Relaxed structures from a DFT study of interstitial Cu at the As core of the 90° Shockley partial in GaAs (F-43m)

They can include metastable forms and reference structures, such as a clean host or a free molecule. Learned potentials proposed many of the starting structures, and made any amorphous part.

The defect in the dipole's cell (As288CuGa288, charge +1), relaxed in r2SCAN:
577
Lattice="19.6274 -19.6999 0.0151 21.968 19.6999 -0.0305 0 0 16.0337" pbc="T T T"
Ga 22.715 -15.986 0.008
As 22.618 -13.532 0.006
As 10.97 -10.289 0.009
As 17.957 -10.267 0.006
As 24.881 -10.224 0.004
Ga 20.277 -9.443 0.006
As 20.318 -6.984 0.01
As 27.217 -6.969 0.008
Ga 15.696 -6.162 0.002
Ga 22.636 -6.155 0.009
Ga 29.525 -6.177 0.02
Ga 8.604 -6.132 0.011
As 36.298 -3.863 0.021
As 8.516 -3.667 0.015
As 15.821 -3.701 0.002
As 22.751 -3.699 0.012
As 29.614 -3.721 0.034
Ga 3.827 -2.87 0.007
Ga 18.181 -2.885 0.008
Ga 25.067 -2.862 0.011
As 38.326 -0.458 -0.01
As 18.505 -0.438 0.008
As 25.319 -0.407 0.011
Ga 1.135 0.421 0.008
Ga 20.828 0.418 -0.003
Ga 27.626 0.46 0.006
As 21.121 2.864 0.003
As 28.06 2.881 0.011
As 14.342 2.998 -0.001
Ga 16.634 3.746 0.001
Ga 23.45 3.708 0.006
As 30.554 6.113 0.021
As 16.706 6.178 0.007
As 23.57 6.162 0
Ga 32.91 6.91 -0.02
Ga 19.003 6.98 -0.001
Ga 25.897 6.985 0.005
As 12.133 9.423 -0.012
As 19.03 9.423 0
As 25.942 9.445 -0.005
Ga 14.436 10.206 0.021
Ga 21.325 10.258 -0.009
Ga 28.268 10.264 0.003
As 21.295 12.711 -0.015
As 28.251 12.73 -0.012
Ga 16.723 13.415 0.004
Ga 23.595 13.54 -0.018
As 23.494 15.997 -0.028
Ga 18.895 16.778 -0.011
As 3.485 -0.415 0.061
Ga 7.901 0.428 0.067
Ga 30.457 3.632 0.058
As 14.422 12.639 0.055
Ga 31.936 -2.998 0.2
Ga 13.89 0.615 0.252
As 32.478 -0.621 0.685
Ga 11.618 0.619 1.335
As 34.767 -0.658 1.78
Ga 12.177 -6.076 1.944
As 12.236 -3.585 1.862
As 10.955 2.937 1.905
As 16.971 -16.833 1.997
Ga 19.272 -15.988 2.006
As 19.159 -13.537 2.006
As 26.039 -13.495 1.992
Ga 14.452 -12.769 2.008
Ga 21.463 -12.711 2.007
As 14.457 -10.283 2.004
As 21.435 -10.258 2.008
As 28.307 -10.246 1.995
Ga 16.791 -9.45 2.013
Ga 30.618 -9.495 2.005
Ga 9.813 -9.414 2.018
Ga 23.738 -9.426 2.011
As 30.618 -7.071 2.011
As 16.836 -6.98 2.02
As 23.772 -6.976 2.011
As 9.831 -6.917 2.009
Ga 19.172 -6.165 2.017
Ga 26.08 -6.163 2.008
As 5.037 -3.67 2.02
As 19.295 -3.705 2.026
As 26.171 -3.709 2.007
Ga 35.148 -3.066 2.012
Ga 21.631 -2.869 2.018
Ga 28.478 -2.914 2.015
Ga 14.671 -2.834 1.986
As 28.743 -0.455 1.954
As 21.893 -0.416 2.025
Ga 17.473 0.417 2.031
Ga 24.218 0.439 2.011
Ga 39.351 0.425 1.994
As 4.233 2.878 1.998
As 17.701 2.865 2.008
As 24.584 2.88 2.016
Ga 34.128 3.538 1.981
Ga 20.008 3.693 2.01
Ga 26.947 3.704 2.037
Ga 6.483 3.77 1.963
Ga 13.202 3.825 1.979
As 34.083 6.045 1.979
As 20.122 6.145 2.005
As 13.261 6.241 2.006
As 27.058 6.164 2.014
Ga 8.697 7.026 1.953
Ga 15.572 6.979 2.011
Ga 22.429 6.985 2.005
Ga 29.412 6.952 2.034
As 15.585 9.411 2.021
As 22.474 9.441 1.999
As 29.452 9.437 2.007
Ga 17.884 10.213 2.012
Ga 24.786 10.272 1.999
As 17.862 12.651 2.016
As 24.769 12.733 1.99
Ga 20.14 13.509 1.996
Ga 27.085 13.567 1.994
As 20.048 15.96 1.989
Ga 22.319 16.807 1.982
As 22.033 19.267 1.992
Ga 32.914 -6.315 2.107
Ga 7.355 -2.808 2.058
As 15.169 -0.412 2.07
Ga 4.651 0.436 2.056
As 31.662 2.776 2.073
As 32.891 -3.895 2.22
As 7.039 -0.35 2.198
Ga 31.021 0.389 2.368
As 11.751 -0.372 3.67
Ga 35.75 0.389 3.847
Ga 11.174 -2.774 3.918
As 38.137 -0.441 3.916
Ga 27.648 0.4 3.938
Ga 9.849 3.819 3.937
As 20.434 -16.823 4.013
Ga 22.72 -15.983 4.015
As 15.668 -13.555 4.007
As 22.611 -13.536 4.013
Ga 17.988 -12.725 4.01
Ga 24.9 -12.71 4.01
As 10.977 -10.278 4.017
As 17.967 -10.266 4.012
As 24.864 -10.266 4.013
Ga 27.16 -9.465 4.004
Ga 13.3 -9.408 4.001
Ga 20.285 -9.443 4.013
As 20.329 -6.986 4.015
As 27.164 -7.034 4.012
As 13.323 -6.915 3.984
Ga 29.476 -6.321 4.013
Ga 22.643 -6.154 4.014
Ga 15.679 -6.127 4.023
Ga 8.678 -6.026 4.02
As 29.468 -3.907 4.003
As 36.278 -3.795 4.029
As 15.771 -3.657 4.036
As 22.762 -3.699 4.015
As 8.702 -3.512 4.025
Ga 3.809 -2.88 4.016
Ga 18.152 -2.865 4.028
Ga 25.078 -2.87 4.011
As 3.484 -0.423 4.022
As 25.333 -0.417 4
Ga 1.164 0.43 4.005
As 28.126 2.833 4.027
As 35.411 2.832 3.968
As 14.276 2.88 3.968
As 21.124 2.866 4.018
As 7.567 2.998 3.99
Ga 16.576 3.684 4.007
Ga 23.453 3.713 4.017
Ga 37.744 3.686 3.965
As 16.678 6.132 4.012
As 9.839 6.245 3.952
As 23.579 6.171 4.009
Ga 18.981 6.948 4.009
Ga 32.93 6.925 3.993
Ga 12.133 7.028 4.009
Ga 25.906 7.003 4.011
As 19.022 9.394 4.009
As 12.129 9.451 4.014
As 25.963 9.469 4.001
Ga 14.448 10.185 4.036
Ga 21.316 10.243 4.004
Ga 28.295 10.304 4.001
As 21.293 12.697 3.998
As 28.309 12.787 3.991
Ga 16.712 13.459 4.016
Ga 23.589 13.53 3.993
As 23.486 15.984 3.987
Ga 18.885 16.806 3.976
As 18.473 -0.417 4.086
Ga 14.051 0.416 4.063
Ga 20.818 0.419 4.053
Ga 30.557 3.604 4.094
As 30.581 6.094 4.051
As 14.441 12.608 4.07
Ga 31.69 -3.045 4.204
Ga 8.059 0.616 4.26
As 31.158 -0.636 4.704
Ga 10.323 0.616 5.355
As 28.879 -0.607 5.793
As 34.828 -0.491 5.882
Ga 39.281 0.414 5.927
As 10.935 2.937 5.919
As 16.957 -16.833 6.008
Ga 19.264 -15.996 6.016
As 19.154 -13.542 6.019
As 26.038 -13.492 6.028
Ga 14.5 -12.716 6.012
Ga 21.459 -12.719 6.021
As 21.43 -10.264 6.021
As 14.482 -10.245 6.003
As 28.309 -10.246 6.01
Ga 30.613 -9.469 6.036
Ga 9.816 -9.41 6.021
Ga 16.813 -9.433 6.015
Ga 23.732 -9.436 6.016
As 16.855 -6.971 6.013
As 23.762 -6.987 6.021
As 30.611 -7.041 6.043
As 9.831 -6.915 6.023
Ga 19.19 -6.158 6.019
Ga 26.069 -6.19 6.02
Ga 12.176 -6.073 6.008
As 5.019 -3.694 6.011
As 19.316 -3.701 6.019
As 26.141 -3.744 6.023
As 12.228 -3.579 6.005
Ga 28.445 -3.011 5.995
Ga 35.104 -2.957 5.996
Ga 21.655 -2.867 6.024
Ga 7.33 -2.832 6.013
As 21.968 -0.419 6.032
Ga 4.506 0.442 6.043
Ga 24.298 0.438 6.023
As 4.229 2.892 6.009
As 17.676 2.859 6.019
As 24.6 2.884 6.015
Ga 13.225 3.733 5.979
Ga 19.994 3.684 6.015
Ga 26.96 3.7 6.002
Ga 34.232 3.671 6.011
Ga 6.492 3.772 6.021
As 20.115 6.137 6.013
As 34.149 6.137 5.996
As 13.249 6.175 6.001
As 27.064 6.164 6.009
Ga 8.702 7.02 5.973
Ga 15.556 6.951 6.018
Ga 22.423 6.979 6.008
Ga 29.408 6.978 6.022
As 15.584 9.384 6.031
As 22.471 9.434 6.006
As 29.45 9.455 6.007
Ga 17.88 10.204 6.009
Ga 24.783 10.265 6.002
As 17.865 12.645 6.002
As 24.764 12.722 5.995
Ga 20.137 13.519 5.996
Ga 27.077 13.549 5.988
As 20.04 15.976 5.982
Ga 22.315 16.822 5.985
As 22.011 19.282 5.965
Ga 32.915 -6.293 6.075
As 32.886 -3.862 6.135
Ga 14.636 -2.803 6.063
As 6.798 -0.41 6.1
Ga 17.307 0.419 6.085
As 31.901 2.813 6.103
As 14.913 -0.348 6.204
Ga 32.585 0.422 6.369
As 10.196 -0.399 7.676
Ga 10.835 -2.798 7.921
Ga 35.95 0.367 7.856
Ga 9.863 3.789 7.938
As 20.428 -16.824 8.024
Ga 22.716 -15.984 8.029
As 15.671 -13.545 8.021
As 22.617 -13.531 8.026
Ga 17.99 -12.716 8.026
Ga 24.898 -12.666 8.021
As 10.98 -10.264 8.029
As 17.967 -10.255 8.025
As 24.879 -10.225 8.023
Ga 13.312 -9.431 8.013
Ga 20.287 -9.434 8.026
Ga 27.183 -9.42 8.014
As 13.356 -6.954 7.992
As 20.33 -6.975 8.029
As 27.211 -6.974 8.027
Ga 15.704 -6.153 8.022
Ga 29.519 -6.182 8.045
Ga 8.606 -6.13 8.029
Ga 22.65 -6.148 8.029
As 36.265 -3.816 7.974
As 8.518 -3.665 8.035
As 15.827 -3.694 8.021
As 22.777 -3.689 8.031
As 29.579 -3.726 8.04
Ga 3.832 -2.868 8.024
Ga 18.189 -2.88 8.029
Ga 25.103 -2.856 8.03
As 18.513 -0.433 8.027
As 25.509 -0.414 7.964
As 38.257 -0.449 7.957
Ga 1.141 0.425 8.023
Ga 20.841 0.418 8.016
Ga 27.916 0.426 7.957
As 35.436 2.804 8.001
As 7.618 2.896 8.005
As 21.122 2.865 8.017
As 28.169 2.87 7.98
As 14.338 2.999 8.017
Ga 30.575 3.639 8.044
Ga 16.629 3.748 8.021
Ga 23.451 3.71 8.01
Ga 37.745 3.694 7.997
As 30.587 6.122 8.013
As 9.832 6.219 7.973
As 16.702 6.178 8.026
As 23.57 6.164 8.012
Ga 32.934 6.944 8.001
Ga 12.131 6.997 8.004
Ga 19.001 6.979 8.015
Ga 25.897 6.986 8.007
As 12.13 9.427 8.016
As 19.033 9.419 8.013
As 25.944 9.446 8.007
Ga 14.441 10.187 8.031
Ga 21.326 10.259 8.008
Ga 28.267 10.275 8.005
As 21.299 12.712 8
As 28.252 12.737 8
Ga 16.71 13.445 7.992
Ga 23.598 13.543 7.999
As 23.5 15.999 7.988
Ga 18.879 16.787 7.982
As 3.49 -0.412 8.077
Ga 7.904 0.43 8.09
As 14.429 12.615 8.053
Ga 31.902 -3.018 8.195
Ga 13.886 0.617 8.271
As 32.466 -0.621 8.62
Ga 11.615 0.62 9.361
As 34.763 -0.655 9.721
As 12.238 -3.583 9.882
As 10.954 2.938 9.925
As 16.969 -16.835 10.024
Ga 19.27 -15.988 10.031
As 19.159 -13.537 10.029
As 26.04 -13.491 10.012
Ga 14.458 -12.763 10.027
Ga 21.464 -12.708 10.029
As 14.463 -10.277 10.024
As 21.44 -10.254 10.029
As 28.305 -10.239 10.017
Ga 30.611 -9.476 10.033
Ga 9.817 -9.407 10.038
Ga 16.796 -9.446 10.032
Ga 23.744 -9.419 10.031
As 16.843 -6.975 10.039
As 23.784 -6.967 10.033
As 30.61 -7.048 10.046
As 9.833 -6.912 10.03
Ga 19.181 -6.16 10.035
Ga 12.179 -6.073 9.965
Ga 26.093 -6.148 10.032
As 5.036 -3.671 10.038
As 19.31 -3.699 10.043
As 26.203 -3.692 10.036
Ga 35.137 -3.075 9.989
Ga 21.652 -2.863 10.033
Ga 14.673 -2.832 10.004
As 21.96 -0.414 10.013
As 28.841 -0.435 10.037
Ga 17.473 0.419 10.045
Ga 24.319 0.429 9.969
Ga 39.316 0.417 9.972
As 4.234 2.88 10.017
As 17.701 2.868 10.025
As 24.605 2.878 10.001
Ga 34.131 3.55 10.004
Ga 20.009 3.696 10.022
Ga 26.967 3.691 9.993
Ga 6.483 3.773 9.983
Ga 13.201 3.826 9.999
As 20.122 6.147 10.02
As 34.093 6.056 10
As 13.261 6.241 10.026
As 27.066 6.158 10.001
Ga 8.697 7.031 9.974
Ga 15.571 6.981 10.031
Ga 22.429 6.986 10.017
Ga 29.406 6.984 10.006
As 15.583 9.413 10.041
As 22.474 9.442 10.014
As 29.449 9.459 10.005
Ga 17.882 10.216 10.014
Ga 24.787 10.272 10.011
As 17.858 12.655 10
As 24.769 12.733 10.007
Ga 20.135 13.513 10.003
Ga 27.085 13.566 10.01
As 20.038 15.964 9.984
Ga 22.311 16.81 9.987
As 22.009 19.269 9.985
Ga 32.922 -6.341 10.093
Ga 28.517 -2.891 10.055
Ga 7.355 -2.807 10.077
As 15.169 -0.411 10.086
Ga 4.65 0.436 10.076
As 31.668 2.838 10.1
As 32.903 -3.937 10.181
As 7.038 -0.349 10.218
Ga 31.119 0.449 10.351
As 11.755 -0.373 11.69
Ga 11.174 -2.774 11.937
As 38.146 -0.453 11.909
Ga 35.731 0.32 11.872
As 20.435 -16.824 12.032
Ga 22.721 -15.979 12.035
As 15.649 -13.582 12.028
As 22.617 -13.529 12.032
Ga 17.973 -12.739 12.032
Ga 24.907 -12.694 12.029
As 10.978 -10.283 12.038
As 17.961 -10.277 12.031
As 24.881 -10.245 12.032
Ga 13.297 -9.413 12.021
Ga 20.282 -9.447 12.033
Ga 27.178 -9.426 12.026
As 20.331 -6.988 12.034
As 27.202 -6.983 12.037
As 13.324 -6.919 12.003
Ga 15.678 -6.129 12.04
Ga 22.648 -6.15 12.035
Ga 8.676 -6.025 12.039
As 36.292 -3.834 11.997
As 22.777 -3.694 12.035
As 8.701 -3.511 12.045
Ga 3.8 -2.882 12.031
Ga 18.155 -2.864 12.039
Ga 25.099 -2.861 12.038
As 3.468 -0.424 12.032
As 25.348 -0.406 12.009
Ga 1.143 0.425 12.01
Ga 20.842 0.418 12.037
Ga 27.655 0.451 11.982
As 35.37 2.763 11.989
As 14.279 2.879 11.985
As 21.133 2.865 12.022
As 28.085 2.884 12.024
As 7.567 2.999 12.008
Ga 16.578 3.688 12.025
Ga 23.464 3.705 12.012
Ga 37.708 3.653 11.994
Ga 9.848 3.821 11.956
As 16.678 6.137 12.032
As 9.84 6.247 11.97
As 23.583 6.165 12.015
As 30.55 6.182 12.033
Ga 32.925 6.918 12.013
Ga 12.133 7.031 12.027
Ga 18.982 6.954 12.024
Ga 25.912 6.994 12.01
As 19.018 9.402 12.02
As 12.13 9.454 12.03
As 25.964 9.463 12.011
Ga 21.314 10.245 12.018
Ga 28.294 10.302 12.015
As 21.285 12.7 12.011
As 28.308 12.785 12.008
Ga 16.717 13.437 12.006
Ga 23.583 13.529 12.007
As 23.474 15.985 11.998
Ga 18.886 16.798 11.979
Ga 29.509 -6.207 12.051
As 29.572 -3.765 12.058
As 15.774 -3.658 12.051
As 18.489 -0.417 12.086
Ga 14.054 0.415 12.08
Ga 30.465 3.731 12.054
Ga 14.445 10.196 12.055
As 14.436 12.618 12.084
Ga 31.846 -2.947 12.165
As 32.341 -0.561 12.201
Ga 8.058 0.616 12.281
Ga 10.321 0.615 13.369
Ga 39.269 0.394 13.945
Ga 30.837 0.465 13.854
As 10.937 2.935 13.935
As 16.945 -16.851 14.026
Ga 19.253 -16.004 14.032
As 19.15 -13.548 14.036
As 26.041 -13.488 14.044
Ga 14.441 -12.786 14.028
Ga 21.457 -12.718 14.037
As 14.454 -10.295 14.019
As 21.434 -10.261 14.038
As 28.315 -10.236 14.026
Ga 16.789 -9.462 14.031
Ga 30.616 -9.454 14.047
Ga 9.813 -9.414 14.04
Ga 23.738 -9.423 14.033
As 16.842 -6.993 14.029
As 23.776 -6.972 14.04
As 9.83 -6.918 14.041
Ga 19.177 -6.17 14.034
Ga 26.084 -6.153 14.041
Ga 12.174 -6.076 14.024
As 5.013 -3.699 14.026
As 19.305 -3.711 14.032
As 12.228 -3.581 14.022
Ga 35.225 -3.054 14.034
Ga 21.644 -2.874 14.034
Ga 7.323 -2.831 14.029
As 35.138 -0.645 13.994
As 21.942 -0.424 14.036
As 28.64 -0.447 14.035
Ga 24.259 0.441 14.023
As 4.23 2.891 14.024
As 17.684 2.858 14.032
As 24.58 2.885 14.029
Ga 34.104 3.482 14.016
Ga 13.227 3.731 13.994
Ga 20.004 3.683 14.026
Ga 26.928 3.719 14.026
Ga 6.493 3.775 14.037
As 34.076 6.012 14.013
As 20.119 6.139 14.027
As 13.252 6.173 14.014
As 27.052 6.176 14.027
Ga 8.704 7.027 13.988
Ga 15.555 6.96 14.037
Ga 22.43 6.974 14.022
As 22.471 9.431 14.02
As 29.444 9.46 14.03
Ga 17.88 10.208 14.025
Ga 24.784 10.258 14.017
As 17.857 12.646 14.018
As 24.76 12.717 14.01
Ga 20.13 13.518 14.013
Ga 27.074 13.543 14.007
As 20.03 15.973 13.999
Ga 22.306 16.818 14.001
As 22.006 19.278 13.981
As 30.626 -7.023 14.056
Ga 32.924 -6.254 14.099
As 26.188 -3.7 14.052
Ga 28.504 -2.914 14.057
Ga 14.637 -2.803 14.077
As 6.787 -0.41 14.113
Ga 4.495 0.439 14.056
Ga 17.318 0.417 14.091
As 31.596 2.818 14.058
Ga 29.394 6.987 14.05
As 15.581 9.395 14.053
As 32.938 -3.829 14.156
As 14.922 -0.349 14.217
Cu 32.947 -0.236 14.515
As 10.193 -0.399 15.688
Ga 10.832 -2.798 15.935
As 20.428 -16.827 16.037
As 15.653 -13.565 16.035
Ga 17.976 -12.729 16.038
Ga 24.899 -12.665 16.036
Ga 13.3 -9.448 16.025
Ga 27.185 -9.416 16.029
As 13.349 -6.967 16.007
Ga 36.025 0.338 15.986
As 35.401 2.751 16.016
As 7.62 2.895 16.018
Ga 37.713 3.674 16.002
Ga 9.864 3.788 15.952
As 9.834 6.218 15.986
Ga 12.134 6.994 16.015
